Relaxed structures from a DFT study of gaseous NiFCl; name: chlorofluoronickel

They can include metastable forms and fragments. An ion may have rearranged or come apart. Learned potentials proposed many of the starting structures.

The neutral form of NiFCl (1 Cl, 1 F and 1 Ni atoms, triplet), relaxed in ωB97X-D3(BJ):
3
pbc="F F F"
Ni -0.048 0.058 0.079
F -0.851 0.94 1.326
Cl 0.9 -0.998 -1.405

The cation of NiFCl (1 Cl, 1 F and 1 Ni atoms, charge +1, quartet), relaxed in ωB97X-D3(BJ):
3
pbc="F F F"
Ni -0.068 0.084 0.109
F -0.85 0.94 1.307
Cl 0.918 -1.024 -1.417

The anion of NiFCl (1 Cl, 1 F and 1 Ni atoms, charge -1, doublet), relaxed in ωB97X-D3(BJ):
3
pbc="F F F"
Ni -0.052 0.057 0.079
F -0.907 0.991 1.385
Cl 0.959 -1.047 -1.464
